Relaxed point defects in Al3Ga2Cu5O10 (C2/m)

Each is one defect in a periodic cell, named by the atoms that it adds and removes. Nearby atoms may have rearranged, and its site needn't be the most stable one. Unless it was free, the lattice is the bulk crystal's, which may come from another functional.

Cu in place of one Ga atom (Al12Cu21Ga7O40, charge -2), relaxed in r2SCAN:
80
Lattice="10.0322 0 0.0016 -4.1796 -7.2326 5.6739 4.1796 -7.2326 -5.6739" pbc="T T T"
O 5.805 -7.245 -4.682
O 10.817 -7.241 -4.689
Cu 5.858 -10.156 -2.831
Cu 10.909 -10.227 -2.84
Cu 3.346 -8.684 -2.841
Cu 8.294 -8.673 -2.836
Cu 5.857 -7.236 -2.83
Cu 10.903 -7.172 -2.839
Cu 3.343 -5.786 -2.835
Cu 8.356 -5.786 -2.84
Cu 5.849 -4.305 -2.835
Cu 10.868 -4.314 -2.835
O 0.779 -13.058 -0.973
O 5.799 -13.035 -0.98
O 3.399 -11.538 -0.97
O 8.384 -11.534 -0.987
O 0.952 -10.327 -1.025
O 5.868 -10.201 -0.972
O 3.309 -8.678 -0.993
O 8.146 -8.674 -1.021
O 5.879 -7.214 -0.981
O 0.965 -7.106 -1.03
O 3.311 -5.762 -0.97
O 8.289 -5.768 -0.991
O 0.869 -4.26 -0.97
O 5.881 -4.263 -0.979
O 3.375 -2.941 -0.973
O 8.387 -2.943 -0.98
O 0.782 -1.45 -0.975
O 5.791 -1.444 -0.978
Ga 2.5 -12.997 -0.006
Ga 7.53 -12.997 0.008
Al 5.019 -11.582 0
Al 0.001 -11.548 -0.001
Al 2.484 -10.108 -0.002
Al 7.549 -10.104 0.002
Ga 5.015 -8.7 0.001
Cu 10.033 -8.711 -0.004
Al 2.49 -7.249 0.005
Al 7.54 -7.246 -0.003
Ga 5.014 -5.762 0.001
Ga 10.029 -5.811 0.003
Al 2.505 -4.345 -0.001
Al 7.526 -4.347 0.001
Al 5.015 -2.885 0
Al 10.031 -2.897 0
Ga 2.511 -1.464 0.002
Ga 7.521 -1.465 -0.001
Al 0 -0.006 0
Al 5.018 -0.002 0
O 9.251 -13.059 0.976
O 4.233 -13.036 0.978
O 1.649 -11.537 0.989
O 6.637 -11.537 0.973
O 9.085 -10.324 1.022
O 4.165 -10.205 0.972
O 1.883 -8.68 1.02
O 6.721 -8.679 0.993
O 4.15 -7.215 0.984
O 9.062 -7.107 1.035
O 1.741 -5.769 0.99
O 6.715 -5.763 0.972
O 4.148 -4.264 0.981
O 9.163 -4.261 0.971
O 1.642 -2.944 0.98
O 6.655 -2.944 0.972
O 9.25 -1.451 0.976
O 4.241 -1.444 0.978
Cu -0.869 -10.214 2.838
Cu 4.172 -10.158 2.83
Cu 1.738 -8.682 2.835
Cu 6.687 -8.678 2.842
Cu -0.882 -7.165 2.844
Cu 4.173 -7.239 2.833
Cu 1.673 -5.789 2.839
Cu 6.694 -5.785 2.838
Cu -0.843 -4.315 2.837
Cu 4.183 -4.303 2.837
O -0.784 -7.238 4.693
O 4.227 -7.243 4.685

Cu in place of one Ga atom (Al12Cu21Ga7O40, charge -1, atomic moments summing to 1 μB), loosely relaxed in r2SCAN:
80
Lattice="10.0322 0 0.0016 -4.1796 -7.2326 5.6739 4.1796 -7.2326 -5.6739" pbc="T T T"
Al 4.181 -7.234 -5.671
Al 9.198 -7.234 -5.666
O 5.804 -7.241 -4.681
O 10.823 -7.234 -4.674
Cu 5.852 -10.163 -2.833
Cu 10.893 -10.204 -2.845
Cu 3.351 -8.681 -2.837
Cu 8.316 -8.675 -2.843
Cu 5.85 -7.233 -2.831
Cu 10.869 -7.24 -2.813
Cu 3.338 -5.787 -2.836
Cu 8.356 -5.787 -2.836
Cu 5.852 -4.307 -2.836
Cu 10.87 -4.31 -2.837
O 0.782 -13.047 -0.978
O 5.81 -13.031 -0.968
O 3.399 -11.533 -0.971
O 8.392 -11.523 -0.991
O 0.946 -10.291 -1.023
O 5.876 -10.197 -0.973
O 3.304 -8.677 -0.985
O 8.179 -8.662 -1.021
O 0.889 -7.231 -0.971
O 5.88 -7.216 -0.983
O 3.28 -5.79 -0.975
O 8.293 -5.769 -0.986
O 0.854 -4.288 -0.975
O 5.877 -4.271 -0.981
O 3.368 -2.951 -0.987
O 8.388 -2.945 -0.98
O 0.778 -1.449 -0.98
O 5.798 -1.44 -0.971
Ga 2.508 -13 -0.001
Ga 7.538 -12.994 0.008
Al 5.024 -11.582 0.004
Al 10.047 -11.552 -0.02
Al 2.499 -10.12 -0.001
Al 7.546 -10.098 -0.02
Cu 0.001 -8.704 -0.003
Ga 5.016 -8.698 0.001
Al 2.489 -7.258 0.023
Al 7.528 -7.237 -0.003
Ga -0.014 -5.801 0.021
Ga 5.006 -5.764 -0.003
Al 2.494 -4.353 -0.005
Al 7.521 -4.344 0
Al 5.012 -2.888 -0.006
Al 10.029 -2.894 -0.001
Ga 2.504 -1.467 -0.003
Ga 7.527 -1.463 0.005
O 4.24 -13.03 0.984
O 9.261 -13.021 0.979
O 1.648 -11.535 0.987
O 6.666 -11.514 0.973
O 4.167 -10.2 0.973
O 9.164 -10.194 0.962
O 1.855 -8.696 1.022
O 6.728 -8.68 0.986
O 4.141 -7.22 0.986
O 9.068 -7.134 1.033
O 1.729 -5.782 0.992
O 6.716 -5.77 0.972
O 4.137 -4.271 0.967
O 9.162 -4.266 0.976
O 1.64 -2.952 0.976
O 6.653 -2.946 0.97
O 4.233 -1.451 0.973
O 9.253 -1.446 0.981
Cu -0.836 -10.164 2.814
Cu 4.18 -10.159 2.832
Cu 1.717 -8.681 2.844
Cu 6.682 -8.678 2.837
Cu -0.864 -7.197 2.847
Cu 4.181 -7.23 2.836
Cu 1.676 -5.791 2.847
Cu 6.683 -5.791 2.834
Cu -0.833 -4.31 2.839
Cu 4.177 -4.303 2.828
O -0.783 -7.238 4.694
O 4.229 -7.234 4.689

Cu in place of one Al atom (Al11Cu21Ga8O40, charge -2), relaxed in r2SCAN:
80
Lattice="10.0322 0 0.0016 -4.1796 -7.2326 5.6739 4.1796 -7.2326 -5.6739" pbc="T T T"
O 5.812 -7.268 -4.674
O 10.801 -7.256 -4.689
O 13.336 -6 -4.628
Cu 10.922 -10.087 -2.852
Cu 5.853 -10.162 -2.831
Cu 3.349 -8.679 -2.836
Cu 8.361 -8.677 -2.843
Cu 5.848 -7.237 -2.838
Cu 10.874 -7.239 -2.834
Cu 3.298 -5.876 -2.818
Cu 8.355 -5.78 -2.849
Cu 5.952 -4.301 -2.828
Cu 10.864 -4.303 -2.837
O 5.79 -13.032 -0.972
O 3.401 -11.51 -0.993
O 8.185 -11.5 -1.035
O 5.856 -10.159 -0.971
O 0.986 -10.01 -1.039
O 8.29 -8.651 -0.997
O 3.32 -8.639 -0.971
O 0.889 -7.205 -0.979
O 5.901 -7.21 -0.994
O 3.289 -5.777 -0.967
O 8.305 -5.778 -0.988
O 0.873 -4.293 -0.977
O 5.881 -4.28 -0.974
O 3.379 -2.958 -0.967
O 8.391 -2.965 -0.979
O 0.784 -1.505 -0.974
O 5.801 -1.459 -0.979
Ga 2.485 -12.991 -0.007
Ga 7.556 -12.991 0.004
Cu 0.002 -11.592 -0.001
Al 5.016 -11.578 0
Al 2.515 -10.12 -0.001
Al 7.522 -10.116 0.001
Ga 5.016 -8.685 -0.001
Ga 10.029 -8.734 0.002
Al 2.506 -7.229 0.005
Al 7.529 -7.23 -0.008
Ga 0.002 -5.774 -0.002
Ga 5.018 -5.763 -0.002
Al 2.511 -4.345 0.003
Al 7.524 -4.344 -0.004
Al 0.004 -2.909 -0.001
Al 5.02 -2.891 -0.001
Ga 2.507 -1.466 -0.004
Ga 7.531 -1.464 0.005
Al 0.004 -0.016 -0.003
O 4.249 -13.037 0.971
O 1.854 -11.505 1.034
O 6.637 -11.512 0.987
O 4.181 -10.159 0.974
O 9.042 -10.006 1.047
O 1.742 -8.655 0.991
O 6.71 -8.639 0.969
O 4.132 -7.21 0.992
O 9.147 -7.203 0.979
O 1.73 -5.78 0.987
O 6.746 -5.779 0.963
O 4.156 -4.282 0.97
O 9.164 -4.292 0.974
O 1.647 -2.969 0.982
O 6.659 -2.959 0.969
O 4.24 -1.46 0.976
O 9.253 -1.505 0.974
Cu 4.183 -10.164 2.833
Cu 1.681 -8.677 2.84
Cu 6.695 -8.679 2.836
Cu -0.841 -7.239 2.836
Cu 4.185 -7.236 2.835
Cu 6.746 -5.883 2.814
Cu 1.682 -5.777 2.848
Cu -0.826 -4.305 2.833
Cu 4.082 -4.292 2.825
Cu -0.897 -10.079 2.856
O -3.29 -6.006 4.622
O -0.76 -7.257 4.692
O 4.228 -7.266 4.672
Al 0.842 -7.233 5.673

Ga in place of one O atom (Al12Cu20Ga9O39, charge +1), loosely relaxed in r2SCAN:
80
Lattice="10.0322 0 0.0016 -4.1796 -7.2326 5.6739 4.1796 -7.2326 -5.6739" pbc="T T T"
O 5.806 -7.24 -4.69
O 10.824 -7.236 -4.68
Cu 5.852 -7.258 -2.85
Cu 8.372 -5.876 -2.862
Cu 3.359 -5.767 -2.876
Cu 10.945 -4.367 -2.856
Cu 5.877 -4.235 -2.868
Cu 5.858 -10.148 -2.849
Cu 10.859 -10.117 -2.826
Cu 3.288 -8.681 -2.805
Cu 8.403 -8.681 -2.816
Cu 10.86 -7.269 -2.818
O 0.802 -13.014 -0.997
O 5.818 -13.044 -1.009
O 3.403 -11.575 -1.033
O 8.392 -11.519 -1.014
O 0.881 -10.169 -0.954
O 5.882 -10.179 -1
O 0.901 -7.244 -0.954
O 5.893 -7.241 -1.01
O 8.301 -5.789 -1.011
O 3.312 -5.733 -1.034
O 0.885 -4.285 -0.994
O 5.904 -4.252 -1.013
O 8.426 -2.98 -0.96
O 3.372 -2.937 -0.992
O 0.782 -1.445 -0.985
O 5.788 -1.441 -1.011
O 3.204 -8.681 -0.895
O 8.347 -8.675 -0.948
Al 5.043 -11.612 -0.054
Al 2.538 -10.241 -0.112
Al 2.538 -7.117 -0.094
Ga 5.043 -5.73 -0.059
Ga 2.517 -13.032 0
Ga 7.535 -13.005 -0.001
Al 10.026 -11.58 -0.019
Al 7.529 -10.119 -0.028
Ga 5.021 -8.701 -0.004
Al 7.52 -7.236 -0.026
Ga 10.024 -5.764 -0.016
Al 2.517 -4.313 -0.008
Al 7.533 -4.339 -0.004
Al 0.009 -2.886 0.007
Al 5.03 -2.866 -0.026
Ga 2.516 -1.464 -0.003
Ga 7.529 -1.462 0.024
Al 0.009 -0.005 0.002
Ga 0.054 -8.693 0.19
O 1.663 -11.516 0.949
O 4.157 -10.233 0.923
O 4.129 -7.187 0.936
O 4.162 -4.268 0.95
O 4.245 -13.039 0.955
O 9.272 -13.021 0.963
O 6.654 -11.531 0.956
O 9.097 -10.271 0.982
O 6.723 -8.68 0.973
O 9.065 -7.142 0.997
O 1.747 -5.776 0.955
O 6.729 -5.771 0.957
O 9.179 -4.288 0.966
O 1.646 -2.946 0.973
O 6.663 -2.946 0.978
O 4.236 -1.444 0.984
O 9.251 -1.446 0.998
Cu 0.963 -8.65 2.446
Ga 3.159 -8.74 2.735
Cu 4.483 -10.625 2.832
Cu -0.917 -10.232 2.832
Cu 6.671 -8.682 2.831
Cu -0.933 -7.143 2.835
Cu 4.427 -6.795 2.823
Cu 1.692 -5.817 2.811
Cu 6.731 -5.736 2.82
Cu -0.818 -4.34 2.799
Cu 4.199 -4.25 2.806
O -0.789 -7.241 4.67
O 4.257 -7.202 4.697
Al 0.852 -7.253 5.647

Ga in place of one O atom (Al12Cu20Ga9O39, charge +3), loosely relaxed in r2SCAN:
80
Lattice="10.0322 0 0.0016 -4.1796 -7.2326 5.6739 4.1796 -7.2326 -5.6739" pbc="T T T"
O 5.811 -7.184 -4.744
O 10.811 -7.24 -4.677
Cu 6.777 -5.151 -3.804
Cu 3.369 -8.662 -2.874
Cu 5.831 -7.285 -2.872
Cu 3.337 -5.769 -2.858
Cu 10.915 -10.222 -2.777
Cu 5.827 -10.147 -2.846
Cu 8.369 -8.688 -2.83
Cu 10.9 -7.284 -2.833
Cu 8.723 -5.901 -2.79
Cu 10.86 -4.302 -2.843
Ga 5.366 -3.835 -2.717
O 5.76 -13.025 -0.985
O 10.75 -12.98 -1.012
O 3.34 -11.5 -0.983
O 8.291 -11.505 -1.017
O 5.847 -10.167 -0.987
O 8.32 -8.692 -0.983
O 3.314 -8.617 -1.026
O 0.899 -7.262 -0.99
O 5.908 -7.215 -1.023
O 3.295 -5.765 -1.005
O 8.335 -5.786 -0.98
O 0.873 -4.281 -0.996
O 8.376 -2.95 -0.995
O 3.372 -2.94 -0.988
O 5.799 -1.458 -0.975
O 0.785 -1.427 -1
O 5.844 -4.228 -0.946
O 0.924 -10.299 -0.848
Ga 2.488 -13.089 -0.387
Al 9.849 -11.589 -0.115
Al 2.596 -9.999 -0.098
Ga 7.476 -13.015 -0.003
Al 5.025 -11.565 -0.01
Al 7.479 -10.102 -0.019
Ga 0.001 -8.698 0.012
Ga 5.037 -8.659 -0.01
Al 2.517 -7.2 -0.015
Al 7.534 -7.223 -0.028
Ga 0.011 -5.766 0.008
Ga 5.01 -5.766 -0.001
Al 2.499 -4.342 -0.005
Al 7.535 -4.336 -0.002
Al 10.029 -2.891 -0.025
Ga 2.494 -1.482 0.015
Ga 7.527 -1.475 0.004
Al 5.023 -0.019 -0.001
Al 5.013 -2.873 0.098
O 6.738 -5.78 0.943
O 4.249 -13.017 0.984
O 9.254 -12.994 0.956
O 6.643 -11.509 0.976
O 4.126 -10.183 0.956
O 9.145 -10.204 0.973
O 1.747 -8.697 0.983
O 6.743 -8.665 0.972
O 4.129 -7.228 0.98
O 9.154 -7.244 0.973
O 1.729 -5.792 0.975
O 4.127 -4.279 0.976
O 9.173 -4.274 0.965
O 1.633 -2.945 0.97
O 6.668 -2.943 1.022
O 4.216 -1.425 0.99
O 9.256 -1.438 0.958
Cu 4.156 -10.174 2.823
Cu -0.995 -10.106 2.837
Cu 6.683 -8.66 2.824
Cu 1.699 -8.612 2.845
Cu -0.814 -7.277 2.788
Cu 4.159 -7.214 2.83
Cu 1.666 -5.789 2.83
Cu 6.629 -5.745 2.786
Cu -0.835 -4.255 2.809
Cu 4.107 -4.308 2.813
O -0.749 -7.298 4.624
O 4.206 -7.219 4.679
Al 5.822 -7.243 5.664

Ga in place of one O atom (Al12Cu20Ga9O39, charge -1), loosely relaxed in r2SCAN:
80
Lattice="10.0322 0 0.0016 -4.1796 -7.2326 5.6739 4.1796 -7.2326 -5.6739" pbc="T T T"
O 10.86 -7.242 -4.736
Ga 6.178 -7.6 -3.563
Cu 5.886 -10.1 -2.877
Cu 10.854 -10.145 -2.868
Cu 8.351 -8.696 -2.875
Cu 3.515 -8.573 -2.868
Cu 10.839 -7.271 -2.884
Cu 8.322 -5.867 -2.853
Cu 2.851 -5.67 -2.946
Cu 10.796 -4.297 -2.888
Cu 5.922 -4.214 -2.855
Cu 4.916 -6.32 -2.339
O 5.867 -1.47 -1.052
O 0.767 -13.034 -0.978
O 5.806 -13.025 -1.026
O 3.364 -11.567 -0.977
O 8.386 -11.491 -1.017
O 0.861 -10.192 -1.02
O 5.876 -10.197 -0.983
O 3.312 -8.69 -1.004
O 8.315 -8.686 -0.975
O 0.884 -7.252 -1.037
O 3.284 -5.804 -1.016
O 8.311 -5.808 -0.985
O 0.861 -4.308 -1.047
O 5.928 -4.301 -0.963
O 3.404 -2.963 -0.997
O 8.432 -2.961 -0.995
O 0.804 -1.434 -0.988
O 5.905 -7.225 -0.771
Ga 7.511 -12.995 -0.081
Al 2.513 -10.146 -0.057
Al 2.527 -4.372 -0.054
Al 5.073 -2.908 -0.055
Al 5.002 -11.596 -0.036
Al 10.034 -11.574 -0.01
Al 7.52 -10.128 -0.02
Ga 5.032 -8.716 0.012
Ga 10.032 -8.719 -0.034
Al 2.506 -7.255 -0.043
Al 7.544 -7.253 0.027
Ga 10.046 -5.783 -0.032
Al 7.57 -4.354 -0.007
Al 0.041 -2.909 -0.026
Ga 2.561 -1.464 0.028
Ga 7.553 -1.482 -0.015
Ga 2.465 -13.108 0.115
Ga 5.076 -5.783 0.186
O 9.189 -13.016 0.879
O 1.633 -11.456 0.943
O 6.648 -11.531 0.939
O 1.723 -8.689 0.922
O 1.73 -5.818 0.928
O 1.632 -3.093 0.909
O 4.436 -1.499 0.917
O 9.319 -1.426 0.937
O 4.294 -13.058 0.968
O 4.147 -10.199 0.958
O 9.165 -10.201 0.964
O 6.781 -8.728 1.013
O 4.078 -7.248 1.002
O 9.176 -7.246 0.972
O 6.831 -5.757 1.041
O 4.17 -4.292 0.957
O 9.2 -4.294 0.96
O 6.722 -2.962 0.952
Cu -0.825 -10.165 2.82
Cu 4.175 -10.177 2.818
Cu 1.712 -8.708 2.775
Cu 6.731 -8.72 2.847
Cu 4.105 -7.282 2.816
Cu -0.769 -7.241 2.811
Cu 1.656 -5.767 2.788
Cu -0.795 -4.33 2.832
Cu 4.178 -4.245 2.811
Cu 6.766 -5.753 2.871
O -0.714 -7.256 4.636
O 4.212 -7.261 4.632
Al 0.882 -7.263 5.617
Al 5.807 -7.224 5.578

Ga in place of one O atom (Al12Cu20Ga9O39, charge -3), loosely relaxed in r2SCAN:
80
Lattice="10.0322 0 0.0016 -4.1796 -7.2326 5.6739 4.1796 -7.2326 -5.6739" pbc="T T T"
O 10.873 -7.249 -4.751
Ga 6.098 -7.657 -3.668
Cu 10.79 -10.153 -2.885
Cu 5.863 -10.086 -2.889
Cu 8.271 -8.665 -2.886
Cu 3.904 -8.247 -2.879
Cu 10.869 -7.268 -2.904
Cu 7.752 -6.07 -2.872
Cu 3.053 -5.752 -2.884
Cu 10.883 -4.323 -2.908
Cu 5.951 -4.039 -2.859
Cu 5.253 -6.186 -2.355
O 5.856 -13.026 -1.067
O 0.869 -7.259 -1.057
O 0.842 -4.327 -1.066
O 5.87 -1.467 -1.07
O 3.384 -11.542 -0.991
O 8.412 -11.489 -1.016
O 0.859 -10.191 -1.041
O 5.895 -10.195 -0.985
O 3.296 -8.677 -1.011
O 8.314 -8.689 -0.958
O 3.268 -5.788 -0.973
O 8.282 -5.82 -0.954
O 5.889 -4.304 -0.954
O 3.391 -2.974 -1.004
O 8.399 -3.018 -1.028
O 0.783 -1.471 -0.998
O 0.804 -13.07 -0.898
O 5.892 -7.211 -0.725
Ga 7.531 -13.002 -0.078
Al 5.026 -11.595 -0.058
Al 2.526 -10.134 -0.105
Al 2.494 -7.261 -0.061
Ga 10.012 -5.793 -0.07
Al 2.493 -4.381 -0.054
Al 5.056 -2.906 -0.052
Al 0.021 -11.589 -0.015
Al 7.532 -10.127 -0.021
Ga 5.01 -8.717 -0.019
Ga 10.027 -8.723 -0.045
Al 7.536 -7.252 0.045
Al 7.547 -4.378 -0.001
Al 10.037 -2.927 -0.024
Ga 2.547 -1.464 -0.012
Ga 7.545 -1.503 -0.036
Al -0.018 -0.044 0.026
Ga 5.031 -5.788 0.214
Ga 2.523 -13.108 0.333
O 4.429 -13.005 0.927
O 9.177 -12.998 0.914
O 6.687 -11.521 0.922
O 1.633 -11.386 0.936
O 4.157 -10.189 0.941
O 1.708 -8.681 0.906
O 1.691 -5.84 0.913
O 1.598 -3.14 0.896
O 6.692 -2.985 0.94
O 4.45 -1.504 0.892
O 9.204 -1.524 0.893
O 9.177 -10.202 0.96
O 6.772 -8.734 1.013
O 4.05 -7.254 1.023
O 9.17 -7.257 0.984
O 4.137 -4.284 0.966
O 9.176 -4.319 0.96
O 6.792 -5.757 1.087
Cu -0.822 -10.191 2.812
Cu 4.189 -10.206 2.795
Cu 1.713 -8.665 2.76
Cu 6.689 -8.74 2.844
Cu 4.136 -7.271 2.839
Cu -0.774 -7.215 2.826
Cu 1.668 -5.768 2.763
Cu -0.798 -4.369 2.829
Cu 4.164 -4.2 2.817
Cu 6.773 -5.775 2.936
O -0.711 -7.252 4.648
O 4.248 -7.25 4.651
Al 0.885 -7.239 5.63

Ga in place of one O atom (Al12Cu20Ga9O39, charge +2, atomic moments summing to 0.8 μB), loosely relaxed in r2SCAN:
80
Lattice="10.0322 0 0.0016 -4.1796 -7.2326 5.6739 4.1796 -7.2326 -5.6739" pbc="T T T"
O 5.78 -7.237 -4.719
O 10.815 -7.246 -4.686
Cu 5.83 -10.161 -2.858
Cu 3.355 -8.669 -2.878
Cu 5.862 -7.191 -2.869
Cu 10.858 -4.304 -2.853
Cu 10.898 -10.211 -2.805
Cu 8.371 -8.682 -2.836
Cu 10.888 -7.282 -2.839
Cu 8.593 -5.959 -2.804
Cu 3.291 -5.815 -2.847
Ga 5.139 -4.149 -2.705
O 0.74 -12.995 -0.992
O 5.785 -13.034 -1.002
O 3.385 -11.503 -1.002
O 8.311 -11.516 -1.022
O 5.872 -10.165 -1.002
O 8.321 -8.682 -0.989
O 3.317 -8.634 -1.026
O 0.891 -7.263 -0.995
O 5.913 -7.2 -1.016
O 3.285 -5.786 -0.985
O 8.325 -5.801 -0.982
O 0.862 -4.291 -1.002
O 8.378 -2.95 -0.996
O 3.348 -2.926 -0.965
O 5.785 -1.464 -0.984
O 0.771 -1.441 -1.006
O 0.907 -10.28 -0.901
O 5.845 -4.272 -0.933
Ga 2.472 -13.039 -0.137
Al 5.057 -11.576 -0.05
Al 9.882 -11.597 -0.12
Al 2.578 -10.039 -0.12
Ga 7.489 -13.021 -0.008
Al 7.5 -10.107 -0.025
Ga 0.004 -8.704 0.015
Ga 5.045 -8.658 -0.048
Al 2.508 -7.221 -0.005
Al 7.536 -7.228 -0.012
Ga 0.004 -5.774 0.001
Ga 5.013 -5.769 0.041
Al 2.488 -4.341 -0.008
Al 7.522 -4.346 -0.012
Al 10.023 -2.896 -0.021
Ga 2.486 -1.47 0.014
Ga 7.514 -1.477 -0.005
Al 10.007 -0.02 -0.013
Al 5.005 -2.879 0.064
O 9.147 -10.2 0.947
O 4.309 -13.008 0.994
O 9.243 -13.01 0.957
O 6.661 -11.509 0.962
O 4.166 -10.182 0.954
O 1.749 -8.712 0.962
O 6.743 -8.671 0.963
O 4.131 -7.245 0.98
O 9.156 -7.248 0.99
O 1.721 -5.798 0.967
O 6.751 -5.793 0.972
O 4.116 -4.281 0.978
O 9.16 -4.285 0.955
O 1.615 -2.955 0.966
O 6.66 -2.95 1.001
O 4.222 -1.429 0.986
O 9.241 -1.449 0.956
Cu 2.836 -11.765 1.827
Cu -1.001 -10.061 2.834
Cu 4.27 -10.042 2.831
Cu 1.674 -8.722 2.829
Cu 6.686 -8.666 2.818
Cu -0.839 -7.238 2.827
Cu 4.161 -7.238 2.829
Cu 1.663 -5.795 2.818
Cu 6.684 -5.766 2.818
Cu -0.827 -4.29 2.804
Cu 4.108 -4.309 2.813
O -0.786 -7.235 4.673
O 4.21 -7.23 4.673
Al 0.838 -7.248 5.654

Ga in place of one O atom (Al12Cu20Ga9O39, charge -2, atomic moments summing to 0.8 μB), loosely relaxed in r2SCAN:
80
Lattice="10.0322 0 0.0016 -4.1796 -7.2326 5.6739 4.1796 -7.2326 -5.6739" pbc="T T T"
O 10.873 -7.249 -4.738
Ga 6.09 -7.7 -3.636
Cu 10.825 -10.162 -2.878
Cu 5.854 -10.123 -2.884
Cu 8.319 -8.677 -2.878
Cu 3.789 -8.402 -2.876
Cu 10.877 -7.27 -2.893
Cu 7.789 -6.009 -2.886
Cu 3.086 -5.774 -2.888
Cu 10.882 -4.326 -2.904
Cu 5.944 -3.995 -2.858
Cu 5.307 -6.146 -2.359
O 0.873 -7.259 -1.05
O 0.845 -4.327 -1.067
O 5.855 -1.462 -1.051
O 5.843 -13.029 -1.049
O 3.379 -11.55 -0.981
O 8.414 -11.504 -1.009
O 0.859 -10.189 -1.038
O 5.891 -10.205 -0.981
O 3.309 -8.677 -1.005
O 8.31 -8.688 -0.975
O 3.28 -5.797 -0.989
O 8.279 -5.814 -0.964
O 5.891 -4.289 -0.954
O 3.392 -2.969 -1.004
O 8.404 -2.992 -1.013
O 0.777 -1.468 -1.016
O 0.802 -13.063 -0.921
O 5.887 -7.213 -0.74
Ga 7.53 -13.003 -0.064
Al 2.524 -10.136 -0.091
Al 2.494 -7.26 -0.053
Ga 10.014 -5.79 -0.067
Al 2.496 -4.382 -0.057
Al 0.022 -11.584 -0.011
Al 5.021 -11.6 -0.045
Al 7.53 -10.132 -0.025
Ga 5.021 -8.719 -0.003
Ga 10.029 -8.721 -0.041
Al 7.533 -7.247 0.038
Al 7.547 -4.37 -0.003
Al 5.048 -2.898 -0.039
Al 10.045 -2.93 -0.025
Ga 2.534 -1.465 -0.034
Ga 7.545 -1.495 -0.024
Ga 5.03 -5.787 0.206
Ga 2.509 -13.103 0.285
O 4.396 -13.022 0.946
O 9.211 -13.026 0.918
O 6.688 -11.531 0.93
O 1.633 -11.397 0.939
O 1.712 -8.683 0.914
O 1.7 -5.835 0.915
O 1.603 -3.133 0.893
O 6.694 -2.971 0.948
O 4.418 -1.488 0.92
O 9.253 -1.474 0.901
O 4.158 -10.191 0.951
O 9.174 -10.202 0.957
O 6.778 -8.733 1.003
O 4.054 -7.254 1.018
O 9.168 -7.254 0.977
O 4.139 -4.284 0.966
O 9.177 -4.31 0.961
O 6.791 -5.753 1.073
Cu -0.817 -10.173 2.812
Cu 4.189 -10.188 2.805
Cu 1.695 -8.653 2.771
Cu 6.702 -8.745 2.83
Cu 4.103 -7.263 2.829
Cu -0.775 -7.214 2.821
Cu 1.669 -5.77 2.773
Cu -0.801 -4.355 2.834
Cu 4.161 -4.24 2.82
Cu 6.782 -5.76 2.915
O 4.226 -7.25 4.64
O -0.719 -7.25 4.648
Al 5.819 -7.265 5.61
Al 0.88 -7.24 5.631

Ga in place of one Cu atom (Al12Cu19Ga9O40, charge +2), loosely relaxed in r2SCAN:
80
Lattice="10.0322 0 0.0016 -4.1796 -7.2326 5.6739 4.1796 -7.2326 -5.6739" pbc="T T T"
O 5.8 -7.234 -4.675
O 10.831 -7.221 -4.688
Ga 2.982 -5.423 -2.851
Cu 5.859 -10.168 -2.833
Cu 10.871 -10.171 -2.841
Cu 3.355 -8.728 -2.837
Cu 8.366 -8.719 -2.839
Cu 5.889 -7.26 -2.833
Cu 10.886 -7.218 -2.848
Cu 8.349 -5.798 -2.839
Cu 5.856 -4.309 -2.839
Cu 10.82 -4.299 -2.841
O 3.295 -5.781 -1.051
O 0.762 -13.026 -0.962
O 5.781 -13.02 -0.993
O 3.362 -11.519 -0.976
O 8.398 -11.521 -0.97
O 0.866 -10.179 -0.981
O 5.886 -10.193 -0.973
O 3.294 -8.679 -0.986
O 8.319 -8.688 -0.98
O 0.9 -7.224 -1.012
O 5.911 -7.236 -0.992
O 8.318 -5.792 -0.987
O 0.882 -4.284 -0.994
O 5.889 -4.288 -0.991
O 3.38 -2.963 -0.99
O 8.404 -2.953 -0.984
O 0.79 -1.452 -0.983
O 5.805 -1.443 -0.984
Ga 7.5 -13.007 -0.072
Ga 2.505 -13.006 0.002
Al 4.999 -11.579 -0.008
Al 10.045 -11.568 -0.024
Al 2.511 -10.123 -0.001
Al 7.521 -10.119 -0.006
Ga 0.007 -8.695 -0.01
Ga 5.021 -8.7 -0.004
Al 2.51 -7.251 0
Al 7.535 -7.239 0
Ga 0.002 -5.774 0.003
Ga 5.05 -5.772 0.006
Al 2.511 -4.334 0.043
Al 7.54 -4.348 0
Al 0.002 -2.885 0.004
Al 5.034 -2.893 -0.002
Ga 2.511 -1.459 0.006
Ga 7.532 -1.469 0
Al 0.011 -0.019 0.003
Al 5.011 -0.005 -0.003
O 4.235 -13.025 0.984
O 9.238 -13.019 1.043
O 1.631 -11.518 0.986
O 6.66 -11.528 0.984
O 4.152 -10.185 0.985
O 9.167 -10.196 0.995
O 1.725 -8.68 0.979
O 6.749 -8.684 0.986
O 4.13 -7.218 0.968
O 9.162 -7.245 0.988
O 1.744 -5.793 0.958
O 6.76 -5.792 0.984
O 4.157 -4.298 0.966
O 9.184 -4.286 0.974
O 1.646 -2.951 0.977
O 6.668 -2.955 0.973
O 4.241 -1.458 0.976
O 9.253 -1.443 0.987
Cu -0.819 -10.151 2.838
Cu 4.193 -10.153 2.837
Cu 6.679 -8.652 2.838
Cu 1.689 -8.65 2.836
Cu -0.833 -7.23 2.835
Cu 4.181 -7.221 2.828
Cu 1.659 -5.787 2.82
Cu 6.688 -5.793 2.846
Cu -0.83 -4.316 2.835
Cu 4.199 -4.305 2.834
O -0.791 -7.24 4.682
O 4.243 -7.227 4.686
